Relaxed surfaces of TaAgF6 (P42/mcm)

Miller indices refer to the conventional cell with roughly a = 5.0 Å, c = 9.6 Å. A slab's termination, or an adsorbate's site, needn't be the most stable one. Unless it was free, the lattice is the bulk crystal's, which may come from another functional.

A (100) slab with CO added as an adsorbate (Ag4CF24OTa4), relaxed in r2SCAN with the first 23 atoms held:
34
Lattice="5.0087 0 0 0 9.3757 0 0 0 24.9174" pbc="T T F"
F 3.447 0.217 7.443
F 1.562 4.471 7.443
F 4.353 5.805 7.352
F 0.656 8.259 7.352
Ag 2.504 7.032 7.506
F 0.951 1.472 7.853
F 4.057 3.216 7.853
Ta 4.919 0.138 8.621
Ta 0.09 4.55 8.621
F 1.02 6.065 9.438
F 3.989 7.999 9.438
F 3.68 4.969 9.843
F 1.328 9.094 9.843
F 4.092 1.294 9.882
F 0.916 3.393 9.882
Ag 2.504 7.032 11.08
Ag 2.504 2.344 11.338
F 4.092 5.982 12.536
F 0.916 8.081 12.536
F 3.68 0.281 12.575
F 1.328 4.406 12.575
F 1.02 1.377 12.98
F 3.989 3.311 12.98
Ta 4.921 4.793 13.765
Ta 0.091 9.277 13.795
F 0.908 6.112 14.626
F 4.057 7.92 14.558
F 4.284 1.167 14.997
F 0.752 3.529 14.987
F 3.487 4.759 15.058
F 1.486 9.158 15.065
Ag 2.623 2.693 15.888
C 2.807 1.418 17.47
O 2.938 0.563 18.192
